Relaxed structures: I23 Bi12SiO20(100) on R-3m B(01-12)

1 cell of Bi12SiO20(100) on 4 of B(01-12), with [010] along [2-1-10]; the film is strained by +0.1% and −2.8% in the plane and +1.0% along its normal. The learned potential PET-MAD placed the film on the substrate, for up to three pairs of terminations. DFT then relaxed up to 6 Å on each side of the interface, with the rest of the substrate held and the rest of the film rigid, and the same atoms of each slab alone.

The interface (240 B, 48 Bi, 80 O and 4 Si atoms), relaxed in r2SCAN+rVV10:
372
Lattice="9.792 0 0 0 10.0747 0 0 0 51.2" pbc="T T F"
B 2.45 2.429 6.833
B 7.346 2.429 6.833
B 2.45 7.467 6.833
B 7.346 7.467 6.833
B 1.639 3.79 7.184
B 3.258 3.792 7.18
B 6.535 3.79 7.184
B 8.154 3.792 7.18
B 1.639 8.828 7.184
B 3.258 8.83 7.18
B 6.535 8.828 7.184
B 8.154 8.83 7.18
B 0.881 2.325 7.728
B 4.014 2.328 7.725
B 5.777 2.325 7.728
B 8.91 2.328 7.725
B 0.881 7.362 7.728
B 4.014 7.366 7.725
B 5.777 7.362 7.728
B 8.91 7.366 7.725
B 2.448 1.377 8.172
B 7.344 1.377 8.172
B 2.448 6.414 8.172
B 7.344 6.414 8.172
B 2.449 4.796 8.285
B 7.345 4.796 8.285
B 2.449 9.834 8.285
B 7.345 9.834 8.285
B 0.984 3.832 8.775
B 3.911 3.833 8.773
B 5.88 3.832 8.775
B 8.807 3.833 8.773
B 0.984 8.869 8.775
B 3.911 8.871 8.773
B 5.88 8.869 8.775
B 8.807 8.871 8.773
B 1.583 2.267 9.401
B 3.313 2.269 9.4
B 6.479 2.267 9.401
B 8.209 2.269 9.4
B 1.583 7.304 9.401
B 3.313 7.306 9.4
B 6.479 7.304 9.401
B 8.209 7.306 9.4
B 2.447 3.778 9.783
B 7.343 3.778 9.783
B 2.447 8.815 9.783
B 7.343 8.815 9.783
B -0.001 4.814 10.163
B 4.895 4.814 10.163
B -0.001 9.851 10.163
B 4.895 9.851 10.163
B 4.024 1.284 10.549
B 8.92 1.284 10.549
B 4.024 6.321 10.549
B 8.92 6.321 10.549
B 0.874 1.282 10.551
B 5.77 1.282 10.551
B 0.874 6.319 10.551
B 5.77 6.319 10.551
B 1.443 4.736 11.197
B 3.453 4.736 11.197
B 6.339 4.736 11.197
B 8.349 4.736 11.197
B 1.443 9.773 11.197
B 3.453 9.773 11.197
B 6.339 9.773 11.197
B 8.349 9.773 11.197
B 0 3.766 11.645
B 4.896 3.766 11.645
B 0 8.804 11.645
B 4.896 8.804 11.645
B 0 2.107 11.785
B 4.896 2.107 11.785
B 0 7.144 11.785
B 4.896 7.144 11.785
B 1.443 1.138 12.234
B 3.453 1.138 12.234
B 6.339 1.138 12.234
B 8.349 1.138 12.234
B 1.443 6.175 12.234
B 3.453 6.175 12.234
B 6.339 6.175 12.234
B 8.349 6.175 12.234
B 0.871 4.613 12.894
B 4.025 4.613 12.894
B 5.767 4.613 12.894
B 8.921 4.613 12.894
B 0.871 9.65 12.894
B 4.025 9.65 12.894
B 5.767 9.65 12.894
B 8.921 9.65 12.894
B 0 1.101 13.266
B 4.896 1.101 13.266
B 0 6.139 13.266
B 4.896 6.139 13.266
B 2.448 2.114 13.675
B 7.344 2.114 13.675
B 2.448 7.152 13.675
B 7.344 7.152 13.675
B 1.577 3.64 14.046
B 3.319 3.64 14.046
B 6.473 3.64 14.046
B 8.215 3.64 14.046
B 1.577 8.677 14.046
B 3.319 8.677 14.046
B 6.473 8.677 14.046
B 8.215 8.677 14.046
B 1.005 2.078 14.706
B 3.891 2.078 14.706
B 5.901 2.078 14.706
B 8.787 2.078 14.706
B 1.005 7.115 14.706
B 3.891 7.115 14.706
B 5.901 7.115 14.706
B 8.787 7.115 14.706
B 2.448 1.108 15.155
B 7.344 1.108 15.155
B 2.448 6.146 15.155
B 7.344 6.146 15.155
B 2.448 4.487 15.295
B 7.344 4.487 15.295
B 2.448 9.524 15.295
B 7.344 9.524 15.295
B 1.005 3.517 15.744
B 3.891 3.517 15.744
B 5.901 3.517 15.744
B 8.787 3.517 15.744
B 1.005 8.554 15.744
B 3.891 8.554 15.744
B 5.901 8.554 15.744
B 8.787 8.554 15.744
B 1.577 1.955 16.404
B 3.319 1.955 16.404
B 6.473 1.955 16.404
B 8.215 1.955 16.404
B 1.577 6.992 16.404
B 3.319 6.992 16.404
B 6.473 6.992 16.404
B 8.215 6.992 16.404
B 2.448 3.481 16.775
B 7.344 3.481 16.775
B 2.448 8.518 16.775
B 7.344 8.518 16.775
B 0 4.494 17.184
B 4.896 4.494 17.184
B 0 9.531 17.184
B 4.896 9.531 17.184
B 0.871 0.982 17.556
B 4.025 0.982 17.556
B 5.767 0.982 17.556
B 8.921 0.982 17.556
B 0.871 6.019 17.556
B 4.025 6.019 17.556
B 5.767 6.019 17.556
B 8.921 6.019 17.556
B 1.443 4.457 18.216
B 3.453 4.457 18.216
B 6.339 4.457 18.216
B 8.349 4.457 18.216
B 1.443 9.495 18.216
B 3.453 9.495 18.216
B 6.339 9.495 18.216
B 8.349 9.495 18.216
B 0 3.488 18.665
B 4.896 3.488 18.665
B 0 8.525 18.665
B 4.896 8.525 18.665
B 0 1.828 18.805
B 4.896 1.828 18.805
B 0 6.866 18.805
B 4.896 6.866 18.805
B 6.346 0.859 19.249
B 3.455 5.894 19.248
B 6.335 5.891 19.241
B 1.443 0.873 19.281
B 3.455 0.861 19.251
B 8.342 0.864 19.264
B 1.439 5.886 19.261
B 8.35 5.887 19.261
B 4.022 4.338 19.892
B 5.784 4.321 19.9
B 8.931 4.318 19.945
B 0.865 9.378 19.904
B 4.028 9.382 19.9
B 5.761 9.382 19.891
B 8.912 9.368 19.903
B 0.868 4.319 19.957
B 4.906 0.843 20.275
B 9.776 0.813 20.303
B 4.898 5.844 20.265
B 9.787 5.856 20.291
B 2.432 1.853 20.744
B 2.435 6.869 20.668
B 7.305 6.86 20.653
B 7.415 1.821 20.752
B 3.315 3.385 21.047
B 6.53 3.362 21.05
B 1.579 8.399 21.041
B 3.295 8.403 21.027
B 6.453 8.39 21.009
B 8.17 8.406 21.033
B 8.254 3.35 21.143
B 1.589 3.378 21.175
B 3.95 1.846 21.613
B 5.934 1.83 21.661
B 0.978 6.849 21.672
B 5.853 6.821 21.651
B 8.713 6.845 21.684
B 3.884 6.852 21.676
B 1.091 1.801 21.934
B 8.81 1.762 21.874
B 2.589 0.867 22.235
B 7.271 5.848 22.168
B 2.456 5.89 22.206
B 7.281 0.83 22.268
B 2.439 9.279 22.278
B 7.286 9.254 22.284
B 2.558 4.229 22.385
B 7.314 4.201 22.363
B 4.1 3.356 22.618
B 5.771 8.309 22.618
B 5.824 3.33 22.68
B 0.843 8.337 22.672
B 8.805 8.307 22.704
B 3.989 8.35 22.705
B 8.741 3.22 22.873
B 1.158 3.232 22.96
B 3.763 1.796 23.344
B 8.153 6.769 23.337
B 3.183 6.977 23.262
B 6.163 1.744 23.39
B 1.477 6.814 23.383
B 6.347 6.756 23.351
B 8.042 1.642 23.645
B 1.943 1.722 23.632
B 7.202 8.253 23.68
B 2.319 8.368 23.764
B 7.206 3.204 23.914
B 2.838 3.286 23.906
O 4.932 1.258 24.066
Bi 9.626 5.328 24.466
O 5.595 6.368 24.523
O 8.572 1.09 24.87
O 6.896 8.627 25.043
O 3.084 3.789 25.212
Bi 2.621 0.088 25.336
O 7.305 3.608 25.276
Bi 9.089 9.199 25.669
Si 5.982 7.408 25.767
Bi 2.874 5.832 25.898
O 4.729 8.083 26.481
Bi 8.912 2.91 26.639
O 0.871 0.135 26.82
O 6.917 6.594 26.793
O 1.364 4.903 27.024
Bi 5.98 0.698 27.17
Bi 5.91 4.349 27.287
O 7.883 9.552 27.417
Bi 2.575 2.524 27.583
O 4.006 5.42 27.652
O 7.269 2.293 27.799
O 4.617 2.595 27.941
O 9.506 7.441 27.9
O 2.311 7.631 28.038
O 8.829 4.454 28.425
O 2.943 0.594 28.656
Bi 4.244 7.383 28.748
Bi 7.611 7.733 28.718
Bi 0.77 5.785 28.809
Bi 1.159 9.427 28.802
O 5.859 10.03 29.135
O 6.108 4.981 29.308
O 0.237 1.491 29.622
O 2.069 3.425 29.582
Bi 4.254 0.727 30.442
Bi 7.822 4.222 30.438
O 3.524 6.162 30.43
O 8.55 8.86 30.43
Si 1.139 2.474 30.567
Bi 7.807 0.717 30.701
Bi 4.265 4.228 30.704
O 8.54 6.168 30.709
O 3.531 8.857 30.706
O 2.105 1.567 31.541
O 0.17 3.385 31.536
O 5.91 5.055 31.936
O 6.159 9.971 31.933
Bi 1.268 5.676 32.358
Bi 7.717 7.332 32.405
Bi 4.348 7.691 32.399
Bi 1.005 9.345 32.356
O 8.989 0.494 32.577
O 3.08 4.455 32.578
O 4.731 2.33 33.054
O 7.337 2.616 33.057
O 2.441 7.355 33.154
O 9.626 7.667 33.157
O 7.984 5.532 33.656
O 4.084 9.494 33.651
Bi 9.238 2.307 33.815
Bi 2.833 2.639 33.818
Bi 5.916 0.653 33.876
Bi 6.155 4.3 33.877
O 1.033 4.948 34.31
O 1.243 10.071 34.307
O 5.133 6.534 34.689
O 6.937 8.488 34.687
O 8.42 1.125 35.516
O 3.654 3.822 35.516
Bi 9.15 5.764 35.528
Bi 2.926 9.259 35.525
Si 6.035 7.512 35.654
O 3.644 1.13 35.795
O 8.427 3.819 35.793
Bi 2.911 5.754 35.788
Bi 9.161 9.266 35.791
O 7.001 6.604 36.628
O 5.066 8.423 36.622
O 1.014 0.018 37.022
O 1.262 4.934 37.02
Bi 6.164 0.639 37.444
Bi 5.901 4.308 37.442
Bi 2.821 2.295 37.492
Bi 9.244 2.653 37.486
O 4.093 5.531 37.664
O 7.976 9.492 37.665
O 9.627 7.367 38.14
O 2.441 7.653 38.144
O 7.337 2.318 38.241
O 4.73 2.63 38.244
O 3.088 0.494 38.742
O 8.98 4.457 38.738
Bi 4.342 7.345 38.902
Bi 7.729 7.677 38.904
Bi 1.02 5.69 38.962
Bi 1.26 9.337 38.963
O 6.175 5.091 39.345
O 5.895 9.929 39.347
O 0.337 1.437 39.948
O 1.943 3.516 39.955
Bi 4.335 0.683 40.598
Bi 7.738 4.261 40.593
O 3.482 6.181 40.571
O 8.595 8.841 40.569
Bi 7.938 0.714 40.877
Si 1.137 2.476 40.92
Bi 4.132 4.23 40.88
O 8.567 6.189 40.852
O 3.505 8.83 40.853
O 2.197 1.73 41.941
O 0.07 3.219 41.936
O 5.868 5.088 42.001
O 6.201 9.931 41.998
Bi 7.86 7.262 42.586
Bi 4.212 7.753 42.584
O 9.001 0.532 42.734
O 3.076 4.414 42.74
Bi 1.169 5.555 42.907
Bi 1.111 9.462 42.907
O 4.791 2.32 43.131
O 7.276 2.612 43.129
O 2.428 7.257 43.467
O 9.643 7.758 43.468
O 8.078 5.376 43.606
O 3.99 9.635 43.607
Bi 5.8 0.652 43.863
Bi 6.268 4.284 43.861
Bi 9.297 2.379 43.99
Bi 2.772 2.562 43.99
O 1.191 0.878 44.426
O 1.084 4.06 44.422

The strained slab of I23 Bi12SiO20(100) alone (48 Bi, 80 O and 4 Si atoms), relaxed in r2SCAN+rVV10:
132
Lattice="9.792 0 0 0 10.0747 0 0 0 33.6" pbc="T T F"
O 5.129 6.428 6.99
O 6.988 8.493 6.991
Bi 3.275 5.468 7.685
Bi 8.841 9.453 7.688
O 8.169 1.283 7.798
O 3.946 3.564 7.797
Si 6.058 7.46 7.812
Bi 9.148 5.948 8.079
Bi 2.967 8.973 8.08
O 3.82 0.739 8.205
O 8.296 4.107 8.204
O 7.063 6.585 8.807
O 5.052 8.336 8.806
O 1.201 4.952 8.921
O 1.124 9.971 8.923
Bi 2.914 2.278 9.345
Bi 9.201 2.569 9.345
Bi 6.158 0.678 9.438
Bi 5.956 4.169 9.438
O 3.995 5.542 9.701
O 8.119 9.381 9.703
O 9.499 6.971 10.001
O 2.618 7.953 10.003
O 7.352 2.355 10.312
O 4.764 2.493 10.312
O 2.953 0.566 10.928
O 9.162 4.286 10.926
Bi 1.122 5.451 10.982
Bi 4.4 7.288 10.977
Bi 7.718 7.633 10.98
Bi 1.205 9.473 10.985
O 6.166 5.005 11.4
O 5.948 9.92 11.402
O 0.267 1.41 11.825
O 2.057 3.441 11.825
Bi 4.275 0.678 12.647
Bi 7.843 4.173 12.643
O 3.545 6.113 12.634
O 8.572 8.811 12.634
Si 1.161 2.426 12.772
Bi 7.828 0.668 12.906
Bi 4.286 4.18 12.909
O 8.561 6.119 12.914
O 3.552 8.808 12.911
O 2.127 1.518 13.746
O 0.191 3.337 13.74
O 5.931 5.007 14.14
O 6.18 9.923 14.138
Bi 1.289 5.628 14.562
Bi 7.738 7.283 14.61
Bi 4.369 7.642 14.604
Bi 1.026 9.296 14.561
O 9.01 0.445 14.782
O 3.101 4.406 14.783
O 4.753 2.281 15.259
O 7.358 2.567 15.262
O 2.462 7.307 15.359
O 9.647 7.618 15.362
O 8.005 5.483 15.86
O 4.106 9.446 15.856
Bi 9.259 2.259 16.02
Bi 2.854 2.591 16.023
Bi 5.938 0.604 16.081
Bi 6.177 4.251 16.081
O 1.055 4.899 16.514
O 1.264 10.022 16.512
O 5.155 6.485 16.894
O 6.958 8.439 16.892
O 8.441 1.076 17.721
O 3.676 3.774 17.721
Bi 9.171 5.715 17.733
Bi 2.947 9.21 17.729
Si 6.057 7.463 17.859
O 3.665 1.082 18
O 8.448 3.771 17.998
Bi 2.932 5.706 17.992
Bi 9.182 9.217 17.996
O 7.023 6.556 18.833
O 5.087 8.374 18.827
O 1.284 4.885 19.225
O 1.035 10.044 19.227
Bi 6.185 0.59 19.649
Bi 5.922 4.259 19.647
Bi 2.842 2.246 19.696
Bi 9.265 2.605 19.691
O 4.114 5.483 19.869
O 7.997 9.443 19.87
O 9.649 7.318 20.345
O 2.462 7.605 20.349
O 7.358 2.269 20.446
O 4.751 2.581 20.449
O 3.109 0.446 20.947
O 9.002 4.408 20.942
Bi 4.364 7.296 21.107
Bi 7.75 7.628 21.109
Bi 1.042 5.641 21.167
Bi 1.281 9.289 21.168
O 6.197 5.042 21.55
O 5.916 9.88 21.552
O 0.358 1.389 22.153
O 1.964 3.467 22.16
Bi 4.356 0.635 22.803
Bi 7.759 4.213 22.798
O 3.503 6.132 22.776
O 8.617 8.792 22.774
Bi 7.959 0.665 23.082
Si 1.158 2.427 23.125
Bi 4.154 4.181 23.085
O 8.588 6.14 23.057
O 3.527 8.782 23.058
O 2.219 1.681 24.146
O 0.091 3.17 24.14
O 5.889 5.04 24.206
O 6.223 9.882 24.203
Bi 7.881 7.213 24.791
Bi 4.233 7.704 24.789
O 9.022 0.483 24.939
O 3.097 4.366 24.945
Bi 1.191 5.506 25.112
Bi 1.132 9.414 25.111
O 4.813 2.272 25.336
O 7.298 2.563 25.334
O 2.45 7.208 25.672
O 9.664 7.71 25.672
O 8.099 5.327 25.81
O 4.011 9.587 25.812
Bi 5.822 0.603 26.068
Bi 6.289 4.235 26.066
Bi 9.318 2.33 26.195
Bi 2.793 2.513 26.195
O 1.212 0.829 26.631
O 1.105 4.011 26.627

The interface (240 B, 48 Bi, 80 O and 4 Si atoms), relaxed in r2SCAN+rVV10:
372
Lattice="9.792 0 0 0 10.0747 0 0 0 51.2" pbc="T T F"
B 2.45 2.429 6.824
B 7.346 2.429 6.824
B 2.45 7.467 6.824
B 7.346 7.467 6.824
B 1.639 3.79 7.175
B 3.258 3.792 7.171
B 6.535 3.79 7.175
B 8.154 3.792 7.171
B 1.639 8.828 7.175
B 3.258 8.83 7.171
B 6.535 8.828 7.175
B 8.154 8.83 7.171
B 0.881 2.325 7.719
B 4.014 2.328 7.716
B 5.777 2.325 7.719
B 8.91 2.328 7.716
B 0.881 7.362 7.719
B 4.014 7.366 7.716
B 5.777 7.362 7.719
B 8.91 7.366 7.716
B 2.448 1.377 8.163
B 7.344 1.377 8.163
B 2.448 6.414 8.163
B 7.344 6.414 8.163
B 2.449 4.796 8.275
B 7.345 4.796 8.275
B 2.449 9.834 8.275
B 7.345 9.834 8.275
B 0.984 3.832 8.766
B 3.911 3.833 8.763
B 5.88 3.832 8.766
B 8.807 3.833 8.763
B 0.984 8.869 8.766
B 3.911 8.871 8.763
B 5.88 8.869 8.766
B 8.807 8.871 8.763
B 1.583 2.267 9.392
B 3.313 2.269 9.391
B 6.479 2.267 9.392
B 8.209 2.269 9.391
B 1.583 7.304 9.392
B 3.313 7.306 9.391
B 6.479 7.304 9.392
B 8.209 7.306 9.391
B 2.447 3.778 9.774
B 7.343 3.778 9.774
B 2.447 8.815 9.774
B 7.343 8.815 9.774
B -0.001 4.814 10.153
B 4.895 4.814 10.153
B -0.001 9.851 10.153
B 4.895 9.851 10.153
B 0.874 1.282 10.542
B 4.024 1.284 10.54
B 5.77 1.282 10.542
B 8.92 1.284 10.54
B 0.874 6.319 10.542
B 4.024 6.321 10.54
B 5.77 6.319 10.542
B 8.92 6.321 10.54
B 1.443 4.736 11.187
B 3.453 4.736 11.187
B 6.339 4.736 11.187
B 8.349 4.736 11.187
B 1.443 9.773 11.187
B 3.453 9.773 11.187
B 6.339 9.773 11.187
B 8.349 9.773 11.187
B 0 3.766 11.636
B 4.896 3.766 11.636
B 0 8.804 11.636
B 4.896 8.804 11.636
B 0 2.107 11.776
B 4.896 2.107 11.776
B 0 7.144 11.776
B 4.896 7.144 11.776
B 1.443 1.138 12.225
B 3.453 1.138 12.225
B 6.339 1.138 12.225
B 8.349 1.138 12.225
B 1.443 6.175 12.225
B 3.453 6.175 12.225
B 6.339 6.175 12.225
B 8.349 6.175 12.225
B 0.871 4.613 12.885
B 4.025 4.613 12.885
B 5.767 4.613 12.885
B 8.921 4.613 12.885
B 0.871 9.65 12.885
B 4.025 9.65 12.885
B 5.767 9.65 12.885
B 8.921 9.65 12.885
B 0 1.101 13.256
B 4.896 1.101 13.256
B 0 6.139 13.256
B 4.896 6.139 13.256
B 2.448 2.114 13.665
B 7.344 2.114 13.665
B 2.448 7.152 13.665
B 7.344 7.152 13.665
B 1.577 3.64 14.037
B 3.319 3.64 14.037
B 6.473 3.64 14.037
B 8.215 3.64 14.037
B 1.577 8.677 14.037
B 3.319 8.677 14.037
B 6.473 8.677 14.037
B 8.215 8.677 14.037
B 1.005 2.078 14.697
B 3.891 2.078 14.697
B 5.901 2.078 14.697
B 8.787 2.078 14.697
B 1.005 7.115 14.697
B 3.891 7.115 14.697
B 5.901 7.115 14.697
B 8.787 7.115 14.697
B 2.448 1.108 15.146
B 7.344 1.108 15.146
B 2.448 6.146 15.146
B 7.344 6.146 15.146
B 2.448 4.487 15.286
B 7.344 4.487 15.286
B 2.448 9.524 15.286
B 7.344 9.524 15.286
B 1.005 3.517 15.734
B 3.891 3.517 15.734
B 5.901 3.517 15.734
B 8.787 3.517 15.734
B 1.005 8.554 15.734
B 3.891 8.554 15.734
B 5.901 8.554 15.734
B 8.787 8.554 15.734
B 1.577 1.955 16.394
B 3.319 1.955 16.394
B 6.473 1.955 16.394
B 8.215 1.955 16.394
B 1.577 6.992 16.394
B 3.319 6.992 16.394
B 6.473 6.992 16.394
B 8.215 6.992 16.394
B 2.448 3.481 16.766
B 7.344 3.481 16.766
B 2.448 8.518 16.766
B 7.344 8.518 16.766
B 0 4.494 17.175
B 4.896 4.494 17.175
B 0 9.531 17.175
B 4.896 9.531 17.175
B 0.871 0.982 17.546
B 4.025 0.982 17.546
B 5.767 0.982 17.546
B 8.921 0.982 17.546
B 0.871 6.019 17.546
B 4.025 6.019 17.546
B 5.767 6.019 17.546
B 8.921 6.019 17.546
B 1.443 4.457 18.206
B 3.453 4.457 18.206
B 6.339 4.457 18.206
B 8.349 4.457 18.206
B 1.443 9.495 18.206
B 3.453 9.495 18.206
B 6.339 9.495 18.206
B 8.349 9.495 18.206
B 0 3.488 18.655
B 4.896 3.488 18.655
B 0 8.525 18.655
B 4.896 8.525 18.655
B 0 1.828 18.795
B 4.896 1.828 18.795
B 0 6.866 18.795
B 4.896 6.866 18.795
B 1.436 0.843 19.238
B 3.457 0.856 19.25
B 8.345 0.85 19.238
B 3.446 5.897 19.25
B 8.348 5.903 19.238
B 6.337 0.857 19.259
B 1.447 5.908 19.251
B 6.34 5.899 19.258
B 0.869 4.35 19.868
B 4.031 4.337 19.897
B 5.755 4.329 19.918
B 8.909 4.344 19.872
B 0.867 9.354 19.923
B 4.019 9.363 19.905
B 5.77 9.359 19.925
B 8.916 9.364 19.905
B 9.784 0.82 20.249
B 4.895 0.804 20.287
B 4.891 5.868 20.285
B 9.786 5.864 20.278
B 2.455 1.817 20.646
B 7.307 1.821 20.693
B 2.439 6.881 20.743
B 7.35 6.886 20.703
B 1.615 3.365 20.959
B 3.325 3.356 21.035
B 8.163 3.381 20.985
B 6.441 3.345 21.085
B 1.571 8.392 21.119
B 3.314 8.42 21.085
B 6.496 8.42 21.109
B 8.234 8.406 21.078
B 0.964 1.813 21.55
B 8.78 1.838 21.59
B 3.854 1.77 21.737
B 8.809 6.834 21.692
B 3.915 6.862 21.714
B 5.949 1.763 21.806
B 1.01 6.831 21.803
B 5.93 6.856 21.758
B 2.34 0.824 22.193
B 7.44 0.836 22.231
B 2.418 4.242 22.245
B 2.447 5.896 22.233
B 7.356 5.888 22.167
B 7.351 4.232 22.293
B 2.442 9.255 22.371
B 7.408 9.258 22.374
B 0.855 3.343 22.517
B 8.89 3.356 22.574
B 3.911 3.251 22.713
B 8.923 8.298 22.737
B 4.034 8.356 22.744
B 5.88 3.22 22.796
B 0.928 8.29 22.832
B 5.856 8.325 22.803
B 1.243 1.785 23.259
B 3.043 1.843 23.323
B 8.512 1.806 23.299
B 8.275 6.761 23.376
B 3.371 6.875 23.374
B 6.528 6.775 23.454
B 6.662 1.681 23.586
B 2.22 3.257 23.642
B 1.653 6.796 23.6
B 7.513 3.237 23.717
B 2.525 8.311 23.829
B 7.447 8.283 23.832
O 9.78 1.326 24.012
O 8.833 6.034 24.437
O 6.127 6.03 24.621
O 6.097 1.055 24.739
Bi 4.118 5.387 24.949
O 1.421 6.194 24.948
O 7.689 8.628 25.243
Bi 4.455 2.272 25.47
Bi 1.033 3.906 25.466
Bi 7.544 4.502 25.65
O 0.545 9.124 26.024
Bi 9.258 0.863 26.17
Bi 2.672 8.826 26.229
Bi 9.529 7.109 26.25
O 1.353 1.712 26.508
O 5.75 3.565 26.544
Bi 6.042 9.091 26.54
O 2.698 4.015 26.752
O 4.387 6.532 26.837
O 4.357 1.107 27.225
O 1.706 7.337 27.548
O 8.459 2.879 27.614
O 0.309 5.041 27.828
O 7.072 0.259 27.925
Bi 5.828 5.762 28.275
O 6.699 7.697 28.251
Bi 2.52 1.964 28.394
Bi 2.445 5.546 28.408
Bi 6.173 2.118 28.587
Si 9.234 3.893 28.637
O 1.693 0.091 28.782
O 0.484 2.985 29.528
O 8.203 4.73 29.586
O 4.41 6.501 29.778
O 4.56 1.147 29.887
Bi 9.152 0.649 30.243
Bi 9.415 7.055 30.244
Bi 6.072 8.71 30.292
Bi 2.703 9.069 30.286
O 7.343 1.873 30.464
O 1.435 5.833 30.465
O 3.086 3.708 30.941
O 5.691 3.994 30.944
O 0.795 8.734 31.041
O 7.981 9.046 31.044
O 2.439 0.798 31.538
O 6.338 6.91 31.542
Bi 7.593 3.686 31.702
Bi 1.188 4.018 31.705
Bi 4.271 2.031 31.763
Bi 4.51 5.678 31.763
O 9.39 1.375 32.194
O 9.18 6.327 32.196
O 3.488 7.913 32.576
O 5.292 9.866 32.573
Bi 1.281 0.563 33.411
O 6.775 2.503 33.403
O 2.009 5.201 33.403
Bi 7.504 7.142 33.415
Si 4.39 8.89 33.541
Bi 7.516 0.57 33.678
O 1.999 2.509 33.682
O 6.782 5.198 33.68
Bi 1.266 7.133 33.674
O 5.356 7.983 34.515
O 3.421 9.801 34.509
O 9.161 1.397 34.909
O 9.409 6.312 34.907
Bi 4.519 2.018 35.331
Bi 4.256 5.686 35.329
Bi 1.176 3.673 35.378
Bi 7.599 4.032 35.373
O 6.331 0.796 35.552
O 2.447 6.91 35.55
O 7.982 8.746 36.027
O 0.795 9.032 36.031
O 5.691 3.696 36.128
O 3.085 4.008 36.131
O 1.442 1.873 36.629
O 7.335 5.836 36.624
Bi 9.406 0.641 36.85
Bi 9.167 7.068 36.849
Bi 2.697 8.723 36.789
Bi 6.084 9.055 36.791
O 4.284 1.289 37.283
O 4.494 6.412 37.28
O 8.384 2.875 37.662
O 0.396 4.829 37.66
O 6.905 0.164 38.49
Bi 2.608 2.105 38.502
Bi 6.177 5.6 38.498
O 1.879 7.54 38.49
Si 9.286 3.853 38.627
O 1.886 0.16 38.766
Bi 6.162 2.095 38.761
Bi 2.62 5.607 38.764
O 6.895 7.546 38.769
O 0.419 2.871 39.58
O 8.359 4.84 39.575
O 4.513 1.269 40.008
O 4.268 6.436 40.007
Bi 9.236 0.822 40.419
Bi 9.336 6.885 40.422
Bi 6.04 8.722 40.438
Bi 2.737 9.055 40.435
O 7.505 2.005 40.472
O 1.273 5.697 40.473
O 3.096 3.772 41.097
O 5.681 3.927 41.097
O 0.947 8.39 41.394
O 7.834 9.389 41.392
O 2.342 0.725 41.712
O 6.44 6.976 41.712
Bi 4.285 2.103 41.981
Bi 4.495 5.599 41.979
Bi 7.535 3.703 42.055
Bi 1.243 3.997 42.055
O 9.347 1.316 42.482
O 9.227 6.388 42.487
O 3.383 8.015 42.615
O 5.402 9.76 42.62
O 6.624 2.157 43.187
O 2.158 5.543 43.185
Bi 7.496 0.322 43.338
Bi 1.291 7.381 43.338
O 2.281 2.696 43.609
O 6.493 5.003 43.609
Si 4.39 8.887 43.608
Bi 1.608 0.789 43.728
Bi 7.172 6.908 43.731
O 5.313 7.849 44.432
O 3.462 9.92 44.432
